Relaxed crystal structures

Y7Cu16TaO32 (P2), relaxed in r2SCAN+U:
{"group": "P2", "cell": {"a": 7.834, "b": 9.56, "c": 8.018, "beta": 89.67}, "sites": [["Ta", "1a", 0, 0.3709, 0], ["Y", "1d", 0.5, 0.3733, 0.5], ["Y", "1c", 0.5, 0.876, 0], ["Y", "1b", 0, 0.8765, 0.5], ["Y", "2e", 0.7539, 0.6229, 0.2534], ["Y", "2e", 0.2524, 0.1254, 0.2468], ["Cu", "2e", 0.1168, -0.0006, 0.8739], ["Cu", "2e", 0.6248, -0.0004, 0.3763], ["Cu", "2e", 0.6303, 0.5008, 0.8762], ["Cu", "2e", 0.1248, 0.4983, 0.3667], ["Cu", "2e", 0.3651, 0.2519, 0.8772], ["Cu", "2e", 0.8766, 0.2484, 0.3718], ["Cu", "2e", 0.8735, 0.7475, 0.8815], ["Cu", "2e", 0.3768, 0.7494, 0.3735], ["O", "2e", 0.1575, 0.1863, 0.9717], ["O", "2e", 0.6792, 0.1761, 0.4765], ["O", "2e", 0.6768, 0.6796, 0.9769], ["O", "2e", 0.1786, 0.6785, 0.4656], ["O", "2e", 0.068, 0.8154, 0.7798], ["O", "2e", 0.5734, 0.821, 0.2801], ["O", "2e", 0.568, 0.3236, 0.783], ["O", "2e", 0.0643, 0.3254, 0.2426], ["O", "2e", 0.2457, 0.4253, 0.9322], ["O", "2e", 0.7864, 0.4265, 0.4297], ["O", "2e", 0.7851, 0.9265, 0.9252], ["O", "2e", 0.2876, 0.9248, 0.4231], ["O", "2e", 0.9631, 0.5665, 0.8413], ["O", "2e", 0.4694, 0.5746, 0.3228], ["O", "2e", 0.4599, 0.0728, 0.8268], ["O", "2e", 0.9751, 0.0707, 0.3268]]}

LiY7Cu15TaO32 (P1), relaxed in r2SCAN+U:
{"group": "P1", "cell": {"a": 8.112, "b": 9.535, "c": 7.74, "alpha": 89.55, "beta": 90.7, "gamma": 89.91}, "sites": [["Ta", "1a", 0.0067, 0.3768, 1.0013], ["Li", "1a", 0.3724, 0.2494, 0.8772], ["Y", "1a", 0.4979, 0.3722, 0.5049], ["Y", "1a", 0.4991, 0.8759, -0.0025], ["Y", "1a", 0.0037, 0.8734, 0.5017], ["Y", "1a", 0.754, 0.6237, 0.2512], ["Y", "1a", 0.2469, 0.6236, 0.7472], ["Y", "1a", 0.2502, 0.1266, 0.2441], ["Y", "1a", 0.7447, 0.1252, 0.7533], ["Cu", "1a", 0.1175, 0.0049, 0.8755], ["Cu", "1a", 0.8801, 0.001, 0.1269], ["Cu", "1a", 0.6266, 0.9992, 0.3751], ["Cu", "1a", 0.3765, 0.9996, 0.6246], ["Cu", "1a", 0.6313, 0.4977, 0.8743], ["Cu", "1a", 0.3684, 0.5, 0.1257], ["Cu", "1a", 0.1221, 0.4982, 0.369], ["Cu", "1a", 0.8784, 0.4963, 0.6342], ["Cu", "1a", 0.6317, 0.2514, 0.1202], ["Cu", "1a", 0.8761, 0.247, 0.3705], ["Cu", "1a", 0.1276, 0.2486, 0.6335], ["Cu", "1a", 0.8737, 0.7497, 0.8813], ["Cu", "1a", 0.124, 0.7491, 0.1193], ["Cu", "1a", 0.3746, 0.7502, 0.3743], ["Cu", "1a", 0.6244, 0.7479, 0.6266], ["O", "1a", 0.1549, 0.1865, 0.9603], ["O", "1a", 0.8387, 0.1818, 0.0376], ["O", "1a", 0.6755, 0.1746, 0.4651], ["O", "1a", 0.3258, 0.1755, 0.5349], ["O", "1a", 0.6718, 0.6741, 0.9667], ["O", "1a", 0.3261, 0.6761, 0.0347], ["O", "1a", 0.1715, 0.6791, 0.4639], ["O", "1a", 0.8278, 0.6715, 0.5426], ["O", "1a", 0.0757, 0.8241, 0.7909], ["O", "1a", 0.9243, 0.8224, 0.2147], ["O", "1a", 0.5784, 0.8238, 0.287], ["O", "1a", 0.4216, 0.822, 0.712], ["O", "1a", 0.5784, 0.325, 0.7911], ["O", "1a", 0.4272, 0.3242, 0.2057], ["O", "1a", 0.066, 0.3223, 0.248], ["O", "1a", 0.9332, 0.3268, 0.7483], ["O", "1a", 0.238, 0.4305, 0.9465], ["O", "1a", 0.754, 0.4248, 0.0598], ["O", "1a", 0.7836, 0.4254, 0.4361], ["O", "1a", 0.2249, 0.4251, 0.5746], ["O", "1a", 0.7776, 0.9313, 0.934], ["O", "1a", 0.2222, 0.9339, 0.0686], ["O", "1a", 0.2786, 0.932, 0.4274], ["O", "1a", 0.7248, 0.9263, 0.5702], ["O", "1a", 0.971, 0.5628, 0.835], ["O", "1a", 0.0197, 0.5631, 0.1554], ["O", "1a", 0.4779, 0.5684, 0.3151], ["O", "1a", 0.5226, 0.5685, 0.6852], ["O", "1a", 0.4767, 0.0675, 0.8186], ["O", "1a", 0.5303, 0.0728, 0.1781], ["O", "1a", 0.9768, 0.0685, 0.323], ["O", "1a", 0.0206, 0.0713, 0.6774]]}

Y7Cu16TaO32 (C2), relaxed in r2SCAN+U:
{"group": "C2", "cell": {"a": 7.812, "b": 9.548, "c": 16.102, "beta": 89.36}, "sites": [["Ta", "2a", 0, 0.3802, 0], ["Y", "2b", 0, 0.3743, 0.5], ["Y", "4c", 0.4984, 0.3766, 0.2462], ["Y", "4c", 0.7546, 0.6297, 0.1199], ["Y", "4c", 0.2484, 0.6242, 0.3729], ["Cu", "4c", 0.1258, 0.0082, 0.9379], ["Cu", "4c", 0.6212, -0.0001, 0.1816], ["Cu", "4c", 0.1246, -0.0008, 0.4373], ["Cu", "4c", 0.627, 0, 0.6897], ["Cu", "4c", 0.3697, 0.2561, 0.943], ["Cu", "4c", 0.8721, 0.2521, 0.1822], ["Cu", "4c", 0.3745, 0.2492, 0.4367], ["Cu", "4c", 0.8773, 0.2497, 0.6898], ["O", "4c", 0.1567, 0.1946, 0.9885], ["O", "4c", 0.6803, 0.179, 0.2326], ["O", "4c", 0.1815, 0.1787, 0.4875], ["O", "4c", 0.6828, 0.18, 0.7397], ["O", "4c", 0.058, 0.3262, 0.1247], ["O", "4c", 0.5679, 0.3199, 0.3865], ["O", "4c", 0.0709, 0.3202, 0.6397], ["O", "4c", 0.5729, 0.326, 0.8909], ["O", "4c", 0.2476, 0.4348, 0.9682], ["O", "4c", 0.7839, 0.4266, 0.2082], ["O", "4c", 0.2858, 0.4247, 0.4606], ["O", "4c", 0.7912, 0.4253, 0.7162], ["O", "4c", 0.9644, 0.5658, 0.9225], ["O", "4c", 0.4711, 0.5791, 0.1619], ["O", "4c", 0.9626, 0.5738, 0.4123], ["O", "4c", 0.4646, 0.5743, 0.6642]]}

Y7Cu16TaO32 (C2), relaxed in r2SCANh:
{"group": "C2", "cell": {"a": 7.79, "b": 9.514, "c": 16.05, "beta": 89.28}, "sites": [["Ta", "2a", 0, 0.3806, 0], ["Y", "2b", 0, 0.3743, 0.5], ["Y", "4c", 0.4984, 0.3768, 0.2463], ["Y", "4c", 0.7546, 0.6299, 0.1199], ["Y", "4c", 0.2484, 0.6242, 0.373], ["Cu", "4c", 0.1254, 0.0086, 0.9378], ["Cu", "4c", 0.6215, 0.0003, 0.1815], ["Cu", "4c", 0.1247, -0.0009, 0.4373], ["Cu", "4c", 0.627, 0, 0.6898], ["Cu", "4c", 0.3695, 0.2561, 0.9426], ["Cu", "4c", 0.872, 0.2522, 0.1822], ["Cu", "4c", 0.3745, 0.2492, 0.4367], ["Cu", "4c", 0.8774, 0.2497, 0.6898], ["O", "4c", 0.157, 0.1944, 0.9882], ["O", "4c", 0.6815, 0.179, 0.2323], ["O", "4c", 0.1824, 0.1786, 0.487], ["O", "4c", 0.6837, 0.1798, 0.739], ["O", "4c", 0.057, 0.3263, 0.1251], ["O", "4c", 0.5672, 0.3199, 0.3871], ["O", "4c", 0.07, 0.3202, 0.6402], ["O", "4c", 0.5727, 0.3264, 0.8907], ["O", "4c", 0.2484, 0.4346, 0.9687], ["O", "4c", 0.7846, 0.4258, 0.2082], ["O", "4c", 0.2867, 0.4239, 0.4605], ["O", "4c", 0.7925, 0.4244, 0.7164], ["O", "4c", 0.9647, 0.5661, 0.9226], ["O", "4c", 0.4702, 0.5802, 0.1621], ["O", "4c", 0.9618, 0.5745, 0.4123], ["O", "4c", 0.4637, 0.5751, 0.6641]]}

Y7Cu16WO32 (P1), relaxed in r2SCAN+U:
{"group": "P1", "cell": {"a": 6.188, "b": 6.164, "c": 16.055, "alpha": 89.61, "beta": 89.9, "gamma": 101.44}, "sites": [["W", "1a", 0.6255, 0.3842, 0.002], ["Y", "1a", 0.623, 0.3732, 0.4989], ["Y", "1a", 0.1236, 0.8793, 0.2458], ["Y", "1a", 0.1253, 0.8782, 0.753], ["Y", "1a", 0.1283, 0.3836, 0.1225], ["Y", "1a", 0.6169, 0.8767, 0.8795], ["Y", "1a", 0.6198, 0.8707, 0.371], ["Y", "1a", 0.1266, 0.3758, 0.6263], ["Cu", "1a", 0.1201, 0.1354, 0.9368], ["Cu", "1a", 0.8715, 0.8858, 0.0632], ["Cu", "1a", 0.6183, 0.6198, 0.1815], ["Cu", "1a", 0.3819, 0.38, 0.8189], ["Cu", "1a", 0.1223, 0.1236, 0.4373], ["Cu", "1a", 0.8742, 0.8738, 0.5622], ["Cu", "1a", 0.6272, 0.6272, 0.6899], ["Cu", "1a", 0.3683, 0.3737, 0.3094], ["Cu", "1a", 0.1179, 0.627, 0.9441], ["Cu", "1a", 0.3814, 0.8901, 0.057], ["Cu", "1a", 0.6213, 0.1207, 0.1829], ["Cu", "1a", 0.8782, 0.3812, 0.8187], ["Cu", "1a", 0.122, 0.6232, 0.4366], ["Cu", "1a", 0.3747, 0.8743, 0.5635], ["Cu", "1a", 0.6282, 0.1273, 0.6901], ["Cu", "1a", 0.8679, 0.3709, 0.3098], ["O", "1a", 0.9648, 0.3516, 0.9865], ["O", "1a", 0.6542, 0.0438, 0.011], ["O", "1a", 0.4904, 0.8451, 0.2342], ["O", "1a", 0.1424, 0.4989, 0.7686], ["O", "1a", -0.0002, 0.3592, 0.488], ["O", "1a", 0.6371, 0.9963, 0.5131], ["O", "1a", 0.5034, 0.8627, 0.7404], ["O", "1a", 0.1296, 0.4977, 0.2607], ["O", "1a", 0.735, 0.3925, 0.1143], ["O", "1a", 0.6201, 0.2732, 0.8787], ["O", "1a", 0.2451, 0.8882, 0.3874], ["O", "1a", 0.1108, 0.7519, 0.6139], ["O", "1a", 0.7507, 0.3914, 0.6405], ["O", "1a", 0.6039, 0.2484, 0.3601], ["O", "1a", 0.2488, 0.8992, 0.892], ["O", "1a", 0.1083, 0.754, 0.1052], ["O", "1a", 0.8077, 0.6752, 0.969], ["O", "1a", 0.3326, 0.1984, 0.0284], ["O", "1a", 0.3542, 0.2165, 0.2065], ["O", "1a", 0.7916, 0.6437, 0.7924], ["O", "1a", 0.8575, 0.7092, 0.4604], ["O", "1a", 0.2882, 0.1388, 0.5399], ["O", "1a", 0.3673, 0.2168, 0.7174], ["O", "1a", 0.7825, 0.6331, 0.2823], ["O", "1a", 0.4036, 0.5319, 0.9233], ["O", "1a", 0.4726, 0.6025, 0.0748], ["O", "1a", 0.905, 0.0556, 0.1615], ["O", "1a", 0.9485, 0.1057, 0.8378], ["O", "1a", 0.3846, 0.5352, 0.4126], ["O", "1a", 0.4619, 0.61, 0.5883], ["O", "1a", 0.8896, 0.0387, 0.6643], ["O", "1a", 0.9558, 0.1074, 0.3361]]}

Y7Cu16MoO32 (C2), relaxed in r2SCAN+U:
{"group": "C2", "cell": {"a": 7.804, "b": 9.531, "c": 16.113, "beta": 89.44}, "sites": [["Mo", "2a", 0, 0.3801, 0], ["Y", "2b", 0, 0.3743, 0.5], ["Y", "4c", 0.4985, 0.3768, 0.2461], ["Y", "4c", 0.7542, 0.6295, 0.1204], ["Y", "4c", 0.2482, 0.6242, 0.3727], ["Cu", "4c", 0.1257, 0.0081, 0.9381], ["Cu", "4c", 0.6215, 0.9999, 0.181], ["Cu", "4c", 0.1247, 0.9992, 0.4373], ["Cu", "4c", 0.6268, 0, 0.6898], ["Cu", "4c", 0.3688, 0.2565, 0.9432], ["Cu", "4c", 0.8717, 0.2525, 0.1817], ["Cu", "4c", 0.3746, 0.2492, 0.4366], ["Cu", "4c", 0.8775, 0.2498, 0.6899], ["O", "4c", 0.1553, 0.1972, 0.9889], ["O", "4c", 0.6793, 0.179, 0.2322], ["O", "4c", 0.1817, 0.1788, 0.4876], ["O", "4c", 0.6829, 0.1802, 0.7397], ["O", "4c", 0.0577, 0.3259, 0.1246], ["O", "4c", 0.568, 0.3199, 0.3863], ["O", "4c", 0.0709, 0.3201, 0.6397], ["O", "4c", 0.5721, 0.3247, 0.8912], ["O", "4c", 0.2499, 0.4362, 0.968], ["O", "4c", 0.7841, 0.4273, 0.2079], ["O", "4c", 0.286, 0.4249, 0.4604], ["O", "4c", 0.7918, 0.4254, 0.7166], ["O", "4c", 0.9641, 0.5642, 0.9241], ["O", "4c", 0.4709, 0.5792, 0.1619], ["O", "4c", 0.9626, 0.5736, 0.4123], ["O", "4c", 0.4645, 0.5742, 0.6643]]}

Y7Cu16TiO32 (P1), relaxed in r2SCAN+U:
{"group": "P1", "cell": {"a": 6.162, "b": 6.138, "c": 16.157, "alpha": 89.08, "beta": 89.97, "gamma": 101.82}, "sites": [["Ti", "1a", 0.629, 0.3739, -0.0053], ["Y", "1a", 0.6254, 0.3761, 0.5002], ["Y", "1a", 0.1219, 0.8836, 0.2471], ["Y", "1a", 0.1257, 0.8721, 0.7542], ["Y", "1a", 0.1219, 0.3876, 0.1188], ["Y", "1a", 0.6159, 0.8636, 0.88], ["Y", "1a", 0.6241, 0.8783, 0.373], ["Y", "1a", 0.1277, 0.3733, 0.6274], ["Cu", "1a", 0.1235, 0.1271, 0.938], ["Cu", "1a", 0.8631, 0.8795, 0.0615], ["Cu", "1a", 0.6175, 0.6318, 0.1816], ["Cu", "1a", 0.3809, 0.3708, 0.8187], ["Cu", "1a", 0.1251, 0.1274, 0.4372], ["Cu", "1a", 0.8763, 0.8741, 0.5628], ["Cu", "1a", 0.6275, 0.6224, 0.69], ["Cu", "1a", 0.3723, 0.3802, 0.3098], ["Cu", "1a", 0.1133, 0.6151, 0.9424], ["Cu", "1a", 0.3757, 0.8961, 0.0587], ["Cu", "1a", 0.6197, 0.1359, 0.1811], ["Cu", "1a", 0.8772, 0.3714, 0.818], ["Cu", "1a", 0.1248, 0.6271, 0.4366], ["Cu", "1a", 0.3762, 0.8743, 0.5633], ["Cu", "1a", 0.628, 0.1225, 0.6899], ["Cu", "1a", 0.8721, 0.3791, 0.3095], ["O", "1a", 0.9639, 0.3376, 0.9886], ["O", "1a", 0.6411, 0.0259, 0.0124], ["O", "1a", 0.5012, 0.8707, 0.2339], ["O", "1a", 0.1418, 0.4919, 0.7671], ["O", "1a", 0.0023, 0.3619, 0.4876], ["O", "1a", 0.6396, 0.9982, 0.5123], ["O", "1a", 0.5031, 0.8565, 0.7403], ["O", "1a", 0.1352, 0.5043, 0.2588], ["O", "1a", 0.7286, 0.3969, 0.1224], ["O", "1a", 0.6185, 0.2581, 0.8746], ["O", "1a", 0.2479, 0.8932, 0.3859], ["O", "1a", 0.1124, 0.7502, 0.6138], ["O", "1a", 0.7512, 0.3883, 0.6392], ["O", "1a", 0.6089, 0.2558, 0.3604], ["O", "1a", 0.2493, 0.8905, 0.891], ["O", "1a", 0.1082, 0.7681, 0.1077], ["O", "1a", 0.8158, 0.6749, 0.9697], ["O", "1a", 0.3205, 0.179, 0.033], ["O", "1a", 0.3579, 0.2219, 0.2076], ["O", "1a", 0.7902, 0.6347, 0.792], ["O", "1a", 0.8619, 0.7146, 0.4603], ["O", "1a", 0.2886, 0.1389, 0.5393], ["O", "1a", 0.3676, 0.2123, 0.7161], ["O", "1a", 0.7827, 0.641, 0.283], ["O", "1a", 0.3979, 0.5186, 0.9226], ["O", "1a", 0.4566, 0.6265, 0.0815], ["O", "1a", 0.8881, 0.0537, 0.1604], ["O", "1a", 0.9521, 0.0995, 0.8387], ["O", "1a", 0.3874, 0.5394, 0.4121], ["O", "1a", 0.4643, 0.6103, 0.5877], ["O", "1a", 0.8899, 0.0341, 0.6647], ["O", "1a", 0.9614, 0.1161, 0.3351]]}

Y7Cu15ZnTaO32 (P1), relaxed in r2SCAN+U:
{"group": "P1", "cell": {"a": 6.173, "b": 6.198, "c": 16.049, "alpha": 89.66, "beta": 89.47, "gamma": 101.29}, "sites": [["Ta", "1a", 0.6189, 0.3819, 0.0007], ["Zn", "1a", 0.3676, 0.8824, 0.0552], ["Y", "1a", 0.6257, 0.3739, 0.4999], ["Y", "1a", 0.1215, 0.8729, 0.2467], ["Y", "1a", 0.1256, 0.8803, 0.754], ["Y", "1a", 0.1255, 0.3822, 0.1199], ["Y", "1a", 0.6178, 0.8784, 0.8798], ["Y", "1a", 0.6238, 0.8712, 0.3729], ["Y", "1a", 0.1273, 0.3769, 0.6272], ["Cu", "1a", 0.1161, 0.1386, 0.9376], ["Cu", "1a", 0.8647, 0.8819, 0.0619], ["Cu", "1a", 0.6238, 0.6181, 0.182], ["Cu", "1a", 0.3791, 0.382, 0.8183], ["Cu", "1a", 0.1256, 0.1232, 0.4375], ["Cu", "1a", 0.8762, 0.8749, 0.5628], ["Cu", "1a", 0.6269, 0.6285, 0.6896], ["Cu", "1a", 0.373, 0.3709, 0.3101], ["Cu", "1a", 0.1109, 0.6254, 0.9417], ["Cu", "1a", 0.6219, 0.1224, 0.1827], ["Cu", "1a", 0.8753, 0.3823, 0.8175], ["Cu", "1a", 0.1254, 0.6229, 0.4368], ["Cu", "1a", 0.3763, 0.8752, 0.5634], ["Cu", "1a", 0.6275, 0.1284, 0.6898], ["Cu", "1a", 0.8733, 0.3708, 0.3106], ["O", "1a", 0.9609, 0.354, 0.9882], ["O", "1a", 0.649, 0.0389, 0.0121], ["O", "1a", 0.501, 0.8562, 0.2313], ["O", "1a", 0.1409, 0.5015, 0.7675], ["O", "1a", 0.0031, 0.3601, 0.4873], ["O", "1a", 0.64, 0.9971, 0.5126], ["O", "1a", 0.5028, 0.8647, 0.7395], ["O", "1a", 0.1378, 0.4954, 0.2608], ["O", "1a", 0.7347, 0.3817, 0.1261], ["O", "1a", 0.6147, 0.2708, 0.875], ["O", "1a", 0.248, 0.8867, 0.387], ["O", "1a", 0.112, 0.7529, 0.6137], ["O", "1a", 0.7502, 0.3918, 0.6399], ["O", "1a", 0.6085, 0.2473, 0.3601], ["O", "1a", 0.2472, 0.9013, 0.8935], ["O", "1a", 0.0981, 0.7495, 0.1098], ["O", "1a", 0.8123, 0.6838, 0.9676], ["O", "1a", 0.3177, 0.1958, 0.0299], ["O", "1a", 0.3566, 0.206, 0.2081], ["O", "1a", 0.7905, 0.6453, 0.7914], ["O", "1a", 0.8607, 0.7091, 0.4609], ["O", "1a", 0.29, 0.1392, 0.5396], ["O", "1a", 0.3653, 0.2172, 0.7165], ["O", "1a", 0.7842, 0.6324, 0.2846], ["O", "1a", 0.3994, 0.5371, 0.9218], ["O", "1a", 0.4743, 0.5951, 0.0776], ["O", "1a", 0.894, 0.0493, 0.1621], ["O", "1a", 0.9497, 0.1105, 0.8374], ["O", "1a", 0.3895, 0.5361, 0.4121], ["O", "1a", 0.4629, 0.6116, 0.5876], ["O", "1a", 0.8909, 0.0409, 0.6641], ["O", "1a", 0.9606, 0.108, 0.336]]}

Y7Cu16TcO32 (C2), relaxed in r2SCAN+U:
{"group": "C2", "cell": {"a": 7.812, "b": 9.542, "c": 16.066, "beta": 89.65}, "sites": [["Tc", "2a", 0, 0.3784, 0], ["Y", "2b", 0, 0.3743, 0.5], ["Y", "4c", 0.4995, 0.3762, 0.2462], ["Y", "4c", 0.7534, 0.6273, 0.1217], ["Y", "4c", 0.2468, 0.6243, 0.372], ["Cu", "4c", 0.1255, 0.0049, 0.9372], ["Cu", "4c", 0.6189, 0.9988, 0.1809], ["Cu", "4c", 0.1244, 0.9995, 0.4375], ["Cu", "4c", 0.6283, 0.0007, 0.69], ["Cu", "4c", 0.3681, 0.2547, 0.944], ["Cu", "4c", 0.8706, 0.2512, 0.1808], ["Cu", "4c", 0.374, 0.2494, 0.4366], ["Cu", "4c", 0.8797, 0.2498, 0.6903], ["O", "4c", 0.1547, 0.1947, 0.988], ["O", "4c", 0.6739, 0.177, 0.2319], ["O", "4c", 0.1817, 0.1789, 0.4877], ["O", "4c", 0.6849, 0.1812, 0.7397], ["O", "4c", 0.0577, 0.327, 0.1188], ["O", "4c", 0.5674, 0.3202, 0.3865], ["O", "4c", 0.0726, 0.3203, 0.6401], ["O", "4c", 0.5712, 0.3215, 0.8929], ["O", "4c", 0.2443, 0.4337, 0.9692], ["O", "4c", 0.7835, 0.4283, 0.2072], ["O", "4c", 0.2851, 0.4249, 0.46], ["O", "4c", 0.793, 0.4244, 0.7177], ["O", "4c", 0.9637, 0.5632, 0.9251], ["O", "4c", 0.4748, 0.5763, 0.1611], ["O", "4c", 0.962, 0.5738, 0.4124], ["O", "4c", 0.4662, 0.5742, 0.6643]]}

Y7Cu16TaO32 (P1), relaxed in r2SCAN+U:
{"group": "P1", "cell": {"a": 6.271, "b": 6.085, "c": 16.514, "alpha": 90.17, "beta": 89.96, "gamma": 102.17}, "sites": [["Ta", "1a", 0.6414, 0.6331, 0.1883], ["Y", "1a", 0.6183, 0.3737, 0.5027], ["Y", "1a", 0.1278, 0.8663, 0.2587], ["Y", "1a", 0.1284, 0.8787, 0.7509], ["Y", "1a", 0.1572, 0.4133, 0.1139], ["Y", "1a", 0.6349, 0.882, 0.8731], ["Y", "1a", 0.6214, 0.8818, 0.3821], ["Y", "1a", 0.1226, 0.3744, 0.6257], ["Cu", "1a", 0.6235, 0.3993, 0.9794], ["Cu", "1a", 0.153, 0.138, 0.9352], ["Cu", "1a", 0.8982, 0.8661, 0.0502], ["Cu", "1a", 0.3819, 0.3818, 0.8106], ["Cu", "1a", 0.1205, 0.1192, 0.4392], ["Cu", "1a", 0.8723, 0.8745, 0.5652], ["Cu", "1a", 0.6259, 0.6271, 0.6878], ["Cu", "1a", 0.3668, 0.383, 0.3189], ["Cu", "1a", 0.1333, 0.6216, 0.9341], ["Cu", "1a", 0.419, 0.9138, 0.0545], ["Cu", "1a", 0.6465, 0.1381, 0.1867], ["Cu", "1a", 0.88, 0.3797, 0.8124], ["Cu", "1a", 0.1172, 0.6202, 0.4416], ["Cu", "1a", 0.3709, 0.8742, 0.5649], ["Cu", "1a", 0.6258, 0.1273, 0.6881], ["Cu", "1a", 0.8717, 0.3664, 0.3173], ["O", "1a", 1.0319, 0.3613, 0.988], ["O", "1a", 0.6807, 0.0118, 0.0074], ["O", "1a", 0.4848, 0.8649, 0.2395], ["O", "1a", 0.1418, 0.4995, 0.7629], ["O", "1a", -0.008, 0.352, 0.4892], ["O", "1a", 0.6341, 0.9951, 0.5169], ["O", "1a", 0.5027, 0.8624, 0.7382], ["O", "1a", 0.1391, 0.503, 0.263], ["O", "1a", 0.8124, 0.4316, 0.1437], ["O", "1a", 0.6158, 0.2594, 0.8591], ["O", "1a", 0.2459, 0.883, 0.3912], ["O", "1a", 0.1094, 0.7536, 0.6135], ["O", "1a", 0.7488, 0.392, 0.6376], ["O", "1a", 0.5931, 0.2455, 0.3671], ["O", "1a", 0.254, 0.8927, 0.8864], ["O", "1a", 0.1534, 0.7923, 0.1019], ["O", "1a", 0.8548, 0.6774, 0.9549], ["O", "1a", 0.3603, 0.1872, 0.027], ["O", "1a", 0.4309, 0.3257, 0.205], ["O", "1a", 0.7939, 0.644, 0.7859], ["O", "1a", 0.8573, 0.7114, 0.4645], ["O", "1a", 0.2835, 0.1378, 0.5393], ["O", "1a", 0.3651, 0.216, 0.7105], ["O", "1a", 0.7794, 0.6475, 0.2935], ["O", "1a", 0.3979, 0.5477, 0.911], ["O", "1a", 0.4883, 0.6448, 0.0854], ["O", "1a", 0.8499, 0.9377, 0.1648], ["O", "1a", 0.9691, 0.1156, 0.8388], ["O", "1a", 0.3785, 0.5356, 0.42], ["O", "1a", 0.4569, 0.6097, 0.5896], ["O", "1a", 0.8866, 0.0381, 0.6657], ["O", "1a", 0.9609, 0.0924, 0.3373]]}

Y7Cu16TaO32 (C2), relaxed in r2SCAN+U:
{"group": "C2", "cell": {"a": 8.05, "b": 9.558, "c": 15.602, "beta": 90.74}, "sites": [["Ta", "2a", 0, 0.3815, 0], ["Y", "2b", 0, 0.3727, 0.5], ["Y", "4c", 0.5061, 0.3772, 0.2472], ["Y", "4c", 0.7577, 0.6307, 0.1228], ["Y", "4c", 0.251, 0.6235, 0.373], ["Cu", "4c", 0.1191, 1.0087, 0.9377], ["Cu", "4c", 0.6287, 1.0021, 0.1804], ["Cu", "4c", 0.1266, -0.0016, 0.4383], ["Cu", "4c", 0.6212, -0.0004, 0.6888], ["Cu", "4c", 0.3622, 0.2598, 0.9423], ["Cu", "4c", 0.8815, 0.2509, 0.1848], ["Cu", "4c", 0.3765, 0.2485, 0.437], ["Cu", "4c", 0.8724, 0.2488, 0.6887], ["O", "4c", 0.1537, 0.1968, 0.986], ["O", "4c", 0.6784, 0.175, 0.2285], ["O", "4c", 0.1746, 0.1736, 0.4833], ["O", "4c", 0.669, 0.1759, 0.7333], ["O", "4c", 0.0713, 0.3333, 0.1262], ["O", "4c", 0.5792, 0.3236, 0.3919], ["O", "4c", 0.0743, 0.3236, 0.6443], ["O", "4c", 0.5671, 0.3235, 0.895], ["O", "4c", 0.2399, 0.4378, 0.9676], ["O", "4c", 0.785, 0.43, 0.2128], ["O", "4c", 0.2764, 0.4276, 0.4636], ["O", "4c", 0.7775, 0.4274, 0.7213], ["O", "4c", 0.9621, 0.5685, 0.9211], ["O", "4c", 0.4907, 0.5766, 0.163], ["O", "4c", 0.9749, 0.569, 0.4094], ["O", "4c", 0.4702, 0.5698, 0.6589]]}
